Relaxed structures: CsAuCdSe2

In CsAuCdSe2, a fraction x of the Au atoms was replaced by Ag. Every composition used one cell of 10 atoms with 2 of these sites, and the atoms and the lattice relaxed.

Cs2AgAuCd2Se4 (C2/m), relaxed in PBEsol:
{"group": "C2/m", "cell": {"a": 14.203, "b": 6.519, "c": 6.444, "beta": 90.13}, "sites": [["Ag", "2c", 0, 0, 0.5], ["Au", "2d", 0, 0.5, 0.5], ["Cd", "4g", 0, 0.2481, 0], ["Cs", "4i", 0.2465, 0.5, 0.734], ["Se", "4i", 0.1127, 0.5, 0.2192], ["Se", "4i", 0.1149, 0, 0.7874]]}

CsAgCdSe2 (Cmme), relaxed in PBEsol:
{"group": "Cmme", "cell": {"a": 6.45, "b": 14.371, "c": 6.439}, "sites": [["Ag", "4d", 0, 0, 0.5], ["Cd", "4a", 0.25, 0, 0], ["Cs", "4g", 0, 0.25, 0.737], ["Se", "8m", 0, 0.1139, 0.2158]]}
